Relaxed structures from a DFT study of these cases:
- the reaction O-H* + Ru(tmm)(CO)3 → O-Ru(CO)3(tmm·H)* (Ru(tmm)(CO)3 = tricarbonyl(trimethylenemethane)ruthenium) at a full inhibitor layer of 3-hexyne (bound by hexyne + H* → C6H11*; 2.5 per nm²), less one molecule per cell, on amorphous HfO2 with 6.7 OH per nm²
- tricarbonyl(trimethylenemethane)ruthenium adsorbed on a full inhibitor layer of 3-hexyne (bound by hexyne + H* → C6H11*; 2.5 per nm²), less one molecule per cell, on amorphous HfO2 with 6.7 OH per nm²
- the reaction Ru(tmm)(CO)3 → Ru(tmm)(CO)2* + CO (Ru(tmm)(CO)3 = tricarbonyl(trimethylenemethane)ruthenium) at a full inhibitor layer of 3-hexyne (bound by hexyne + H* → C6H11*; 2.5 per nm²), less one molecule per cell, on amorphous HfO2 with 6.7 OH per nm²
- the reaction Ru(tmm)(CO)3 → Ru(tmm)(CO)2* + CO (Ru(tmm)(CO)3 = tricarbonyl(trimethylenemethane)ruthenium) at a full inhibitor layer of 3-hexyne (bound by hexyne + H* → C6H11*; 2.5 per nm²) on amorphous HfO2 with 6.7 OH per nm²
- the reaction O-H* + Ru(tmm)(CO)3 → O-Ru(CO)3(tmm·H)* (Ru(tmm)(CO)3 = tricarbonyl(trimethylenemethane)ruthenium) at a full inhibitor layer of 3-hexyne (bound by hexyne + H* → C6H11*; 2.5 per nm²) on amorphous HfO2 with 6.7 OH per nm²
- tricarbonyl(trimethylenemethane)ruthenium adsorbed on a full inhibitor layer of 3-hexyne (bound by hexyne + H* → C6H11*; 2.5 per nm²) on amorphous HfO2 with 6.7 OH per nm²

They can include metastable forms and reference structures, such as a clean host or a free molecule. Learned potentials proposed many of the starting structures, and made any amorphous part.

A slab (C19H40Hf28O66Ru), relaxed in r2SCAN+rVV10 with the first 49 atoms held:
154
Lattice="11.0452 0 0 -0.3012 10.8186 0 0 0 30" pbc="T T F"
H 3.936 6.808 6
O 4.147 7.473 6.655
H 0.503 1.544 7.021
H 2.618 3.776 7.005
O 1.034 0.885 7.479
O 1.971 3.436 7.627
H 6.892 8.544 7.691
O 1.544 9.102 7.87
O 9.528 8.735 8.066
Hf 3.057 7.979 8.209
H 4.377 10.627 8.22
O 2.018 6.307 8.3
O 4.565 9.685 8.312
O 6.901 8.257 8.61
Hf -0.088 9.996 8.559
O 10.165 4.413 8.75
Hf 2.333 1.742 8.914
O 4.261 1.958 8.916
Hf 1.026 4.792 8.981
H 6.879 6.044 8.958
O 9.872 0.572 9.287
O 6.962 5.309 9.578
O 7.571 2.533 9.751
Hf 8.725 8.243 9.782
O 1.72 0.124 9.932
Hf 5.617 9.168 10.042
O 1.548 3.061 10.13
Hf 8.717 4.309 10.109
O 3.958 7.954 10.117
Hf 5.618 2.347 10.356
O 9.403 6.454 10.389
O 10.53 9.066 10.431
O 5.564 0.263 10.567
Hf 8.797 1.012 10.78
O 7.66 9.826 10.836
O 0.983 5.385 10.872
O 5.046 4.194 10.951
O 6.887 7.56 10.973
O 9.74 2.813 11.216
Hf 6.206 5.764 11.69
O 1.466 8.172 11.661
Hf 0.733 10.249 11.7
Hf -0.152 6.857 11.828
Hf 0.517 3.438 11.92
O 7.726 4.499 11.956
O 4.279 2.079 12.061
O 6.846 1.814 12.203
Hf 3.387 7.977 12.179
O 5.192 9.052 12.168
O 9.954 0.166 12.266
O 0.978 1.476 12.336
O 4.173 6.116 12.328
Hf 5.16 0.302 12.641
O 10.291 5.037 12.59
O 2.795 10.182 12.557
Hf 4.027 4.002 12.771
O 9.406 8.096 12.799
Hf 7.38 8.688 12.754
O 2.086 3.875 13.151
O 6.752 6.872 13.471
O 6.696 10.455 13.493
Hf 7.48 3.128 13.598
O 5.78 4.267 13.6
O 0.452 9.903 13.729
O 0.4 6.863 13.91
Hf 10.788 1.059 13.987
O -0.072 3.15 14.214
O 3.019 8.114 14.247
O 8.862 1.733 14.277
O 4.448 0.121 14.541
Hf 10.234 5.146 14.573
Hf 10.158 8.597 14.748
O 8.282 4.706 14.818
Hf 2.254 10.092 14.765
H 5.764 4.913 14.893
O 7.918 8.746 14.863
O 6.531 1.877 15.015
O 3.184 5.208 14.993
Hf 7.911 0.144 15.145
O 1.583 1.223 15.051
Hf 1.852 3.323 15.144
O 3.892 2.88 15.247
Hf 7.45 6.655 15.388
Hf 1.929 6.806 15.373
O 9.618 10.51 15.378
O 9.486 6.825 15.597
O 0.743 5.041 15.824
O 5.847 5.352 15.82
O 0.986 8.624 15.864
Hf 4.928 1.361 16.068
O 3.123 10.73 16.722
O 6.609 0.077 16.771
Hf 4.178 4.668 16.773
O 2.342 3.582 17.237
O 2.981 6.458 17.151
O 6.969 7.406 17.156
H 6.221 10.119 17.371
H 2.846 0.027 17.485
O 10.898 1.479 17.552
O 5.044 2.833 17.557
H 1.66 4.173 17.58
H 9.53 7.88 17.715
H 4.88 8.673 17.922
H 3.101 6.911 17.99
H 7.171 4.345 18.083
H 5.644 3.006 18.308
C 6.817 8.006 18.327
C 0.373 0.994 18.447
H 9.199 9.475 18.413
H 9.474 3.521 18.608
O 4.836 5.36 18.566
C 9.284 8.407 18.637
C 5.693 8.69 18.645
H 8.439 2.165 19.05
H 3.082 2.268 19.048
C 6.932 4.444 19.142
C 7.996 7.858 19.245
O 1.924 8.406 19.168
H 6.177 0.616 19.326
H 10.119 8.27 19.324
C 8.965 3.038 19.448
H 8.117 6.786 19.431
C 1.521 9.444 19.443
C 5.759 5.036 19.467
H 4.027 0.822 19.685
C 3.155 1.459 19.764
Ru 1.231 0.342 20.036
C 5.457 9.385 19.961
H 7.25 10.61 20.043
H 9.726 2.683 20.144
C 7.993 4.004 20.111
H 4.379 9.528 20.081
C 6.168 10.736 20.113
H 7.795 8.335 20.205
H 1.217 3.174 20.348
H 8.56 4.862 20.503
H 3.371 4.618 20.711
H 5.085 6.459 20.847
H 5.76 8.742 20.796
C 5.378 5.404 20.874
C 10.394 10.561 20.927
C 2.538 1.604 21.044
C 1.315 2.343 21.037
H 7.54 3.524 20.985
H 6.247 0.381 21.079
C 4.216 4.565 21.399
H 4.505 3.516 21.49
H 6.241 5.323 21.537
O 9.465 10.228 21.508
H 3.087 10.585 21.822
C 2.533 0.43 21.86
H 0.737 2.41 21.951
H 3.882 4.913 22.378
H 1.982 0.444 22.793

A slab (C19H40Hf28O66Ru), relaxed in r2SCAN+rVV10 with the first 49 atoms held:
154
Lattice="11.0452 0 0 -0.3012 10.8186 0 0 0 30" pbc="T T F"
H 3.936 6.808 6
O 4.147 7.473 6.655
H 0.503 1.544 7.021
H 2.618 3.776 7.005
O 1.034 0.885 7.479
O 1.971 3.436 7.627
H 6.892 8.544 7.691
O 1.544 9.102 7.87
O 9.528 8.735 8.066
Hf 3.057 7.979 8.209
H 4.377 10.627 8.22
O 2.018 6.307 8.3
O 4.565 9.685 8.312
O 6.901 8.257 8.61
Hf -0.088 9.996 8.559
O 10.165 4.413 8.75
Hf 2.333 1.742 8.914
O 4.261 1.958 8.916
Hf 1.026 4.792 8.981
H 6.879 6.044 8.958
O 9.872 0.572 9.287
O 6.962 5.309 9.578
O 7.571 2.533 9.751
Hf 8.725 8.243 9.782
O 1.72 0.124 9.932
Hf 5.617 9.168 10.042
O 1.548 3.061 10.13
Hf 8.717 4.309 10.109
O 3.958 7.954 10.117
Hf 5.618 2.347 10.356
O 9.403 6.454 10.389
O 10.53 9.066 10.431
O 5.564 0.263 10.567
Hf 8.797 1.012 10.78
O 7.66 9.826 10.836
O 0.983 5.385 10.872
O 5.046 4.194 10.951
O 6.887 7.56 10.973
O 9.74 2.813 11.216
Hf 6.206 5.764 11.69
O 1.466 8.172 11.661
Hf 0.733 10.249 11.7
Hf -0.152 6.857 11.828
Hf 0.517 3.438 11.92
O 7.726 4.499 11.956
O 4.279 2.079 12.061
O 6.846 1.814 12.203
Hf 3.387 7.977 12.179
O 5.192 9.052 12.168
O 9.952 0.168 12.269
O 0.98 1.478 12.343
O 4.174 6.116 12.328
O 2.79 10.173 12.548
Hf 5.167 0.303 12.635
O 10.295 5.039 12.597
Hf 4.023 3.998 12.768
O 9.413 8.095 12.799
Hf 7.388 8.695 12.751
O 2.082 3.881 13.15
O 6.759 6.882 13.467
O 6.695 10.457 13.498
Hf 7.479 3.132 13.6
O 5.781 4.272 13.582
O 0.449 9.907 13.733
O 0.406 6.865 13.922
Hf 10.789 1.064 13.994
O -0.076 3.156 14.225
O 8.861 1.736 14.275
O 3.014 8.107 14.253
O 4.434 0.13 14.517
Hf 10.234 5.155 14.583
O 8.279 4.71 14.824
H 5.734 4.962 14.837
Hf 10.162 8.601 14.754
O 7.938 8.761 14.849
Hf 2.255 10.076 14.757
O 6.533 1.882 15.026
O 3.175 5.208 15.002
O 1.568 1.23 15.081
Hf 1.851 3.33 15.146
Hf 7.914 0.146 15.151
O 3.895 2.88 15.228
Hf 7.446 6.673 15.386
Hf 1.93 6.8 15.399
O 9.626 10.525 15.401
O 9.484 6.835 15.611
O 0.742 5.045 15.835
O 5.813 5.395 15.766
O 0.989 8.622 15.873
Hf 4.92 1.343 16.055
O 3.146 10.666 16.692
O 6.589 0.058 16.755
Hf 4.197 4.642 16.764
H 8.986 2.922 17.033
O 6.928 7.49 17.105
O 2.359 3.561 17.23
O 3.006 6.422 17.196
H 7.155 4.416 17.338
H 6.173 10.102 17.353
H 2.574 10.689 17.468
O 5.028 2.785 17.557
H 1.7 4.14 17.635
H 9.411 8.374 17.706
H 4.768 8.634 17.829
H 1.338 1.387 18.012
H 3.216 6.896 18.006
C 9.009 2.705 18.108
H 5.775 2.986 18.157
H 8.325 1.87 18.29
C 6.717 8.054 18.286
H 10.018 2.38 18.368
C 7.248 4.428 18.421
O 5.062 5.296 18.492
H 8.837 9.834 18.532
H 0.275 0.007 18.61
C 5.549 8.665 18.587
C 9.09 8.778 18.668
C 1.087 0.696 18.809
H 9.34 4.724 18.758
C 8.579 3.943 18.905
C 6.189 4.918 19.111
C 7.899 7.989 19.211
H 3.355 2.036 19.255
H 8.179 6.935 19.31
H 9.942 8.715 19.348
H 5.796 0.595 19.357
C 2.11 0.317 19.738
O 0.859 4.569 19.779
C 5.238 9.32 19.906
C 3.064 1.341 20.035
H 8.57 3.716 19.974
H 4.153 9.415 20.002
H 6.961 10.648 19.961
C 5.878 10.7 20.09
C 0.88 3.498 20.19
H 7.626 8.353 20.203
C 6.126 5.06 20.604
H 5.553 8.675 20.734
H 0.557 9.664 20.728
H 3.79 1.161 20.816
Ru 1.004 1.703 20.82
H 4.149 4.185 20.771
H 5.806 6.085 20.817
C 1.362 10.376 20.864
H 7.117 4.929 21.043
H 5.986 0.285 21.087
H 5.468 3.046 21.062
C 10.19 1.413 21.175
C 5.135 4.074 21.224
O 9.079 1.218 21.373
H 2.067 10.154 21.656
H 5.038 4.232 22.3
C 1.533 2.149 22.603
O 1.893 2.387 23.662

A slab (C19H40Hf28O66Ru), relaxed in r2SCAN+rVV10 with the first 49 atoms held:
154
Lattice="11.0452 0 0 -0.3012 10.8186 0 0 0 30" pbc="T T F"
H 3.936 6.808 6
O 4.147 7.473 6.655
H 0.503 1.544 7.021
H 2.618 3.776 7.005
O 1.034 0.885 7.479
O 1.971 3.436 7.627
H 6.892 8.544 7.691
O 1.544 9.102 7.87
O 9.528 8.735 8.066
Hf 3.057 7.979 8.209
H 4.377 10.627 8.22
O 2.018 6.307 8.3
O 4.565 9.685 8.312
O 6.901 8.257 8.61
Hf -0.088 9.996 8.559
O 10.165 4.413 8.75
Hf 2.333 1.742 8.914
O 4.261 1.958 8.916
Hf 1.026 4.792 8.981
H 6.879 6.044 8.958
O 9.872 0.572 9.287
O 6.962 5.309 9.578
O 7.571 2.533 9.751
Hf 8.725 8.243 9.782
O 1.72 0.124 9.932
Hf 5.617 9.168 10.042
O 1.548 3.061 10.13
Hf 8.717 4.309 10.109
O 3.958 7.954 10.117
Hf 5.618 2.347 10.356
O 9.403 6.454 10.389
O 10.53 9.066 10.431
O 5.564 0.263 10.567
Hf 8.797 1.012 10.78
O 7.66 9.826 10.836
O 0.983 5.385 10.872
O 5.046 4.194 10.951
O 6.887 7.56 10.973
O 9.74 2.813 11.216
Hf 6.206 5.764 11.69
O 1.466 8.172 11.661
Hf 0.733 10.249 11.7
Hf -0.152 6.857 11.828
Hf 0.517 3.438 11.92
O 7.726 4.499 11.956
O 4.279 2.079 12.061
O 6.846 1.814 12.203
Hf 3.387 7.977 12.179
O 5.192 9.052 12.168
O 9.949 0.166 12.27
O 0.978 1.475 12.342
O 4.173 6.116 12.328
O 2.791 10.174 12.549
Hf 5.162 0.301 12.637
O 10.293 5.039 12.593
Hf 7.387 8.697 12.749
Hf 4.024 3.999 12.768
O 9.415 8.095 12.798
O 2.083 3.877 13.148
O 6.763 6.882 13.463
O 6.691 10.457 13.503
Hf 7.475 3.132 13.6
O 5.78 4.276 13.585
O 0.449 9.906 13.733
O 0.412 6.86 13.917
Hf 10.786 1.062 13.993
O -0.076 3.153 14.217
O 8.857 1.735 14.278
O 3.016 8.107 14.254
O 4.434 0.123 14.526
Hf 10.235 5.152 14.579
O 8.279 4.709 14.823
H 5.719 4.992 14.837
Hf 10.162 8.602 14.754
O 7.937 8.76 14.846
Hf 2.251 10.075 14.763
O 6.529 1.883 15.027
O 3.177 5.206 14.996
O 1.566 1.228 15.079
Hf 1.852 3.326 15.142
Hf 7.909 0.148 15.156
O 3.895 2.879 15.23
Hf 7.457 6.674 15.38
Hf 1.929 6.795 15.391
O 9.623 10.524 15.4
O 9.496 6.834 15.602
O 0.741 5.037 15.83
O 5.799 5.425 15.763
O 0.992 8.62 15.872
Hf 4.919 1.342 16.061
O 3.131 10.678 16.704
O 6.586 0.067 16.769
Hf 4.193 4.641 16.766
H 8.995 3.033 16.934
O 7.023 7.483 17.117
O 2.354 3.564 17.227
O 2.984 6.401 17.197
H 7.126 4.421 17.297
H 6.145 10.093 17.343
H 4.753 8.448 17.536
H 2.555 10.712 17.476
O 5.023 2.786 17.564
H 1.694 4.16 17.605
H 9.377 8.407 17.837
C 9.113 2.854 18.009
H 3.138 6.861 18.028
H 1.44 1.468 18.102
H 10.16 2.613 18.203
H 5.77 2.979 18.164
C 6.661 8.071 18.249
H 8.511 1.976 18.264
C 7.266 4.472 18.373
C 5.421 8.59 18.386
O 5.063 5.289 18.496
H 8.73 9.922 18.495
H 9.343 4.908 18.586
H 0.305 0.143 18.708
C 8.985 8.885 18.736
C 8.646 4.083 18.798
C 1.123 0.823 18.915
C 6.219 4.952 19.088
C 7.766 8.126 19.264
H 2.769 8.418 19.308
H 3.382 2.146 19.436
H 8.059 7.094 19.487
H 9.785 8.896 19.479
H 4.469 10.183 19.467
C 4.795 9.146 19.625
O 0.874 4.784 19.692
C 2.067 0.49 19.939
H 8.711 3.894 19.872
C 3.578 8.31 20.039
C 0.856 3.727 20.137
H 3.846 7.252 20.111
C 3.023 1.511 20.238
H 7.416 8.577 20.193
H 5.514 9.175 20.446
C 6.204 5.141 20.577
H 4.179 4.405 20.825
H 5.963 6.192 20.772
Ru 0.913 1.956 20.853
H 0.412 9.929 20.929
H 7.197 4.956 20.992
H 3.174 8.628 21.001
H 3.692 1.364 21.078
C 10.079 1.664 21.07
H 5.429 3.193 21.123
C 1.215 10.639 21.079
O 8.963 1.432 21.179
C 5.168 4.245 21.257
H 1.853 10.461 21.935
H 5.112 4.446 22.328
C 1.296 2.484 22.65
O 1.565 2.773 23.723

A slab (C12H34Hf28O63), relaxed in r2SCAN+rVV10 with the first 49 atoms held:
137
Lattice="11.0452 0 0 -0.3012 10.8186 0 0 0 30" pbc="T T F"
H 3.936 6.808 6
O 4.147 7.473 6.655
H 0.503 1.544 7.021
H 2.618 3.776 7.005
O 1.034 0.885 7.479
O 1.971 3.436 7.627
H 6.892 8.544 7.691
O 1.544 9.102 7.87
O 9.528 8.735 8.066
Hf 3.057 7.979 8.209
H 4.377 10.627 8.22
O 2.018 6.307 8.3
O 4.565 9.685 8.312
O 6.901 8.257 8.61
Hf -0.088 9.996 8.559
O 10.165 4.413 8.75
Hf 2.333 1.742 8.914
O 4.261 1.958 8.916
Hf 1.026 4.792 8.981
H 6.879 6.044 8.958
O 9.872 0.572 9.287
O 6.962 5.309 9.578
O 7.571 2.533 9.751
Hf 8.725 8.243 9.782
O 1.72 0.124 9.932
Hf 5.617 9.168 10.042
O 1.548 3.061 10.13
Hf 8.717 4.309 10.109
O 3.958 7.954 10.117
Hf 5.618 2.347 10.356
O 9.403 6.454 10.389
O 10.53 9.066 10.431
O 5.564 0.263 10.567
Hf 8.797 1.012 10.78
O 7.66 9.826 10.836
O 0.983 5.385 10.872
O 5.046 4.194 10.951
O 6.887 7.56 10.973
O 9.74 2.813 11.216
Hf 6.206 5.764 11.69
O 1.466 8.172 11.661
Hf 0.733 10.249 11.7
Hf -0.152 6.857 11.828
Hf 0.517 3.438 11.92
O 7.726 4.499 11.956
O 4.279 2.079 12.061
O 6.846 1.814 12.203
Hf 3.387 7.977 12.179
O 5.192 9.052 12.168
O 9.95 0.166 12.269
O 0.978 1.476 12.339
O 4.173 6.116 12.329
Hf 5.165 0.303 12.638
O 10.293 5.039 12.596
O 2.79 10.177 12.55
Hf 7.388 8.695 12.749
Hf 4.024 3.999 12.773
O 9.413 8.094 12.799
O 2.082 3.879 13.148
O 6.761 6.881 13.469
O 6.697 10.457 13.494
Hf 7.479 3.133 13.599
O 5.783 4.276 13.584
O 0.447 9.904 13.73
O 0.407 6.863 13.92
Hf 10.786 1.063 13.99
O -0.075 3.156 14.221
O 8.859 1.738 14.282
O 3.016 8.105 14.251
O 4.444 0.105 14.53
Hf 10.234 5.154 14.581
O 8.28 4.711 14.823
H 5.744 4.961 14.849
Hf 10.161 8.601 14.754
O 7.936 8.761 14.847
Hf 2.249 10.078 14.758
O 6.526 1.879 15.011
O 3.179 5.205 14.997
Hf 7.911 0.146 15.149
O 1.569 1.226 15.064
Hf 1.852 3.327 15.145
O 3.896 2.877 15.214
Hf 7.448 6.678 15.388
Hf 1.933 6.797 15.392
O 9.623 10.523 15.393
O 9.486 6.836 15.611
O 0.743 5.043 15.834
O 5.823 5.393 15.777
O 0.994 8.622 15.868
Hf 4.919 1.349 16.051
O 3.11 10.706 16.703
O 6.591 0.071 16.76
Hf 4.198 4.64 16.766
O 6.93 7.51 17.104
O 2.366 3.556 17.222
O 3.003 6.422 17.195
H 9.176 2.982 17.293
H 6.153 10.111 17.347
H 7.218 4.437 17.438
H 2.505 10.798 17.445
O 5.045 2.799 17.542
H 1.694 4.117 17.627
H 4.7 8.581 17.65
H 9.353 8.305 17.798
H 3.268 6.921 17.972
H 5.769 2.984 18.172
C 6.624 8.079 18.261
C 9.077 2.763 18.362
H 8.752 9.845 18.431
H 8.387 1.919 18.458
C 7.248 4.452 18.525
O 5.048 5.302 18.496
C 5.409 8.635 18.475
H 10.055 2.448 18.734
C 8.986 8.809 18.692
H 9.302 4.788 19.036
H 4.842 0.455 19.11
C 8.547 3.99 19.111
C 6.149 4.93 19.159
C 7.756 8.087 19.249
H 9.796 8.822 19.423
H 8.016 7.046 19.467
H 6.445 0.209 19.8
C 4.923 9.228 19.768
H 3.86 8.988 19.881
C 5.091 10.746 19.892
H 8.45 3.759 20.174
H 7.439 8.552 20.184
C 6.009 5.049 20.65
H 5.423 8.749 20.614
H 4.115 3.999 20.7
H 5.024 0.288 20.855
H 5.591 6.039 20.857
H 5.509 2.977 21.052
H 6.985 5 21.136
C 5.08 3.969 21.208
H 4.911 4.101 22.278

A slab (C19H40Hf28O66Ru), relaxed in r2SCAN+rVV10 with the first 49 atoms held:
154
Lattice="11.0452 0 0 -0.3012 10.8186 0 0 0 30" pbc="T T F"
H 3.936 6.808 6
O 4.147 7.473 6.655
H 0.503 1.544 7.021
H 2.618 3.776 7.005
O 1.034 0.885 7.479
O 1.971 3.436 7.627
H 6.892 8.544 7.691
O 1.544 9.102 7.87
O 9.528 8.735 8.066
Hf 3.057 7.979 8.209
H 4.377 10.627 8.22
O 2.018 6.307 8.3
O 4.565 9.685 8.312
O 6.901 8.257 8.61
Hf -0.088 9.996 8.559
O 10.165 4.413 8.75
Hf 2.333 1.742 8.914
O 4.261 1.958 8.916
Hf 1.026 4.792 8.981
H 6.879 6.044 8.958
O 9.872 0.572 9.287
O 6.962 5.309 9.578
O 7.571 2.533 9.751
Hf 8.725 8.243 9.782
O 1.72 0.124 9.932
Hf 5.617 9.168 10.042
O 1.548 3.061 10.13
Hf 8.717 4.309 10.109
O 3.958 7.954 10.117
Hf 5.618 2.347 10.356
O 9.403 6.454 10.389
O 10.53 9.066 10.431
O 5.564 0.263 10.567
Hf 8.797 1.012 10.78
O 7.66 9.826 10.836
O 0.983 5.385 10.872
O 5.046 4.194 10.951
O 6.887 7.56 10.973
O 9.74 2.813 11.216
Hf 6.206 5.764 11.69
O 1.466 8.172 11.661
Hf 0.733 10.249 11.7
Hf -0.152 6.857 11.828
Hf 0.517 3.438 11.92
O 7.726 4.499 11.956
O 4.279 2.079 12.061
O 6.846 1.814 12.203
Hf 3.387 7.977 12.179
O 5.192 9.052 12.168
O 9.967 0.159 12.249
O 0.985 1.477 12.338
O 4.169 6.11 12.329
O 2.799 10.16 12.546
Hf 5.173 0.304 12.64
O 10.293 5.033 12.59
Hf 4.011 4.005 12.749
O 9.41 8.094 12.789
Hf 7.377 8.701 12.762
O 2.081 3.838 13.186
O 6.753 6.877 13.471
O 6.675 10.455 13.535
Hf 7.457 3.125 13.616
O 5.743 4.238 13.617
O 0.455 9.902 13.722
O 0.416 6.852 13.907
Hf 10.785 1.058 13.973
O 8.848 1.713 14.232
O 10.956 3.144 14.232
O 3.027 8.104 14.253
O 4.38 0.243 14.499
Hf 10.226 5.142 14.573
Hf 10.166 8.59 14.739
Hf 2.256 10.081 14.741
O 8.269 4.696 14.826
O 7.938 8.757 14.849
H 5.689 4.992 14.906
O 3.165 5.181 15.042
O 1.55 1.22 15.092
O 6.538 1.871 15.067
Hf 7.918 0.146 15.202
Hf 1.836 3.316 15.189
O 3.836 2.864 15.403
Hf 7.451 6.673 15.396
Hf 1.928 6.798 15.388
O 9.64 10.51 15.369
O 9.491 6.828 15.569
O 0.736 5.035 15.827
O 5.782 5.435 15.816
O 0.985 8.614 15.859
Hf 4.938 1.324 16.104
O 3.178 10.573 16.666
O 6.203 10.771 16.742
Hf 4.17 4.641 16.828
C 9.123 1.608 17.006
O 7.077 7.504 17.132
O 2.922 6.421 17.211
H 6.054 9.973 17.303
O 2.238 3.622 17.407
H 9.651 4.691 17.388
O 9.978 2.18 17.464
O 5.151 2.861 17.531
H 7.173 4.477 17.544
H 2.733 10.362 17.492
H 1.582 4.322 17.554
H 4.742 8.244 17.649
H 9.38 8.561 17.743
H 3.041 6.877 18.05
H 1.466 0.502 18.21
H 5.786 3.042 18.245
H 9.439 6.237 18.184
C 6.709 8.085 18.27
H 8.683 10.077 18.335
C 9.633 5.18 18.364
C 5.43 8.469 18.463
H 3.922 1.068 18.627
C 7.213 4.68 18.613
O 4.948 5.336 18.557
C 8.996 9.071 18.629
H 10.633 5.081 18.793
H 2.757 8.809 19.091
C 8.558 4.549 19.243
C 6.1 5.153 19.217
C 7.834 8.293 19.243
C 1.313 0.739 19.259
H 9.821 9.167 19.336
H 8.809 3.497 19.408
C 3.649 1.342 19.633
H 8.193 7.309 19.559
H 0.343 0.482 19.663
Ru 1.973 2.84 19.727
C 4.833 9.029 19.718
H 4.815 10.126 19.699
C 3.406 8.528 19.929
H 3.388 7.44 20.032
H 7.469 8.806 20.133
C 2.414 0.866 20.154
H 8.574 5.001 20.237
H 4.471 1.54 20.309
C 0.337 3.405 20.424
C 2.709 4.366 20.546
H 5.436 8.753 20.587
C 6.056 5.492 20.685
H 2.959 8.951 20.83
H 5.184 6.121 20.858
H 6.937 6.079 20.958
O 10.52 3.592 21.169
O 2.986 5.262 21.216
H 5.157 3.61 21.285
C 2.074 1.506 21.404
H 6.912 3.662 21.482
C 5.995 4.248 21.573
H 1.114 1.289 21.858
H 2.874 1.728 22.1
H 5.865 4.52 22.622

A slab (C18H40Hf28O65Ru), relaxed in r2SCAN+rVV10 with the first 49 atoms held:
152
Lattice="11.0452 0 0 -0.3012 10.8186 0 0 0 30" pbc="T T F"
H 3.936 6.808 6
O 4.147 7.473 6.655
H 0.503 1.544 7.021
H 2.618 3.776 7.005
O 1.034 0.885 7.479
O 1.971 3.436 7.627
H 6.892 8.544 7.691
O 1.544 9.102 7.87
O 9.528 8.735 8.066
Hf 3.057 7.979 8.209
H 4.377 10.627 8.22
O 2.018 6.307 8.3
O 4.565 9.685 8.312
O 6.901 8.257 8.61
Hf -0.088 9.996 8.559
O 10.165 4.413 8.75
Hf 2.333 1.742 8.914
O 4.261 1.958 8.916
Hf 1.026 4.792 8.981
H 6.879 6.044 8.958
O 9.872 0.572 9.287
O 6.962 5.309 9.578
O 7.571 2.533 9.751
Hf 8.725 8.243 9.782
O 1.72 0.124 9.932
Hf 5.617 9.168 10.042
O 1.548 3.061 10.13
Hf 8.717 4.309 10.109
O 3.958 7.954 10.117
Hf 5.618 2.347 10.356
O 9.403 6.454 10.389
O 10.53 9.066 10.431
O 5.564 0.263 10.567
Hf 8.797 1.012 10.78
O 7.66 9.826 10.836
O 0.983 5.385 10.872
O 5.046 4.194 10.951
O 6.887 7.56 10.973
O 9.74 2.813 11.216
Hf 6.206 5.764 11.69
O 1.466 8.172 11.661
Hf 0.733 10.249 11.7
Hf -0.152 6.857 11.828
Hf 0.517 3.438 11.92
O 7.726 4.499 11.956
O 4.279 2.079 12.061
O 6.846 1.814 12.203
Hf 3.387 7.977 12.179
O 5.192 9.052 12.168
O 9.955 0.169 12.266
O 0.98 1.478 12.343
O 4.165 6.113 12.324
O 2.793 10.173 12.545
Hf 5.161 0.301 12.635
O 10.301 5.038 12.601
Hf 4.018 4.004 12.752
O 9.414 8.093 12.803
Hf 7.383 8.692 12.758
O 2.083 3.866 13.168
O 6.749 6.881 13.465
O 6.685 10.456 13.511
Hf 7.469 3.133 13.603
O 5.765 4.261 13.576
O 0.449 9.906 13.732
O 0.423 6.86 13.92
Hf 10.788 1.064 13.995
O -0.069 3.154 14.234
O 8.855 1.732 14.267
O 3.033 8.109 14.251
O 4.421 0.15 14.52
Hf 10.239 5.147 14.587
O 8.273 4.722 14.777
H 5.695 4.982 14.839
Hf 10.164 8.593 14.758
Hf 2.249 10.076 14.757
O 7.932 8.753 14.855
O 3.186 5.192 15.031
O 1.574 1.231 15.08
O 6.534 1.902 15.057
Hf 7.915 0.146 15.157
Hf 1.866 3.324 15.155
O 3.884 2.875 15.295
Hf 7.454 6.653 15.388
Hf 1.956 6.801 15.394
O 9.625 10.522 15.39
O 9.498 6.827 15.599
O 0.766 5.062 15.831
O 5.798 5.397 15.764
O 1.004 8.621 15.868
Hf 4.925 1.321 16.078
H 9.167 2.98 16.553
O 3.135 10.639 16.693
O 6.599 0.068 16.773
Hf 4.218 4.63 16.82
H 7.063 3.878 17.127
O 7.031 7.416 17.141
O 3.036 6.425 17.214
O 2.269 3.688 17.329
H 1.602 4.4 17.344
H 9.842 4.423 17.334
H 6.17 10.074 17.33
C 9.579 3.372 17.488
H 4.785 8.448 17.497
H 2.591 10.588 17.484
O 4.851 2.713 17.626
H 10.496 2.83 17.721
H 9.361 8.566 17.788
H 3.166 6.922 18.028
C 7.289 3.98 18.184
C 6.684 8.08 18.237
H 5.574 2.851 18.271
C 5.453 8.629 18.34
O 5.3 5.22 18.439
H 0.931 0.981 18.451
H 8.653 10.041 18.473
C 8.539 3.27 18.601
C 8.964 9.017 18.7
H 8.329 2.205 18.783
C 6.442 4.719 18.941
H 2.795 8.905 18.98
H 3.35 1.1 19.091
C 7.796 8.186 19.239
H 4.775 10.437 19.282
C 0.707 1.48 19.39
H 8.153 7.173 19.444
H 9.777 9.065 19.425
H 8.936 3.666 19.538
C 4.858 9.362 19.502
Ru 1.841 3.437 19.627
H 10.706 1.53 19.666
C 0.449 4.699 19.669
O 10.668 5.486 19.843
C 3.466 8.831 19.845
C 3.051 1.579 20.015
H 3.52 7.784 20.148
H 7.432 8.606 20.177
C 1.688 1.525 20.417
C 2.966 4.711 20.415
C 6.664 4.963 20.409
H 5.501 9.289 20.381
H 7.715 5.209 20.587
H 6.064 5.827 20.701
H 3.006 9.396 20.657
H 3.823 1.683 20.767
H 6.941 2.901 21.035
H 5.259 3.438 21.049
O 3.523 5.47 21.083
C 6.284 3.746 21.255
C 1.371 2.454 21.48
H 0.336 2.55 21.786
H 2.102 2.606 22.265
H 6.361 3.967 22.321
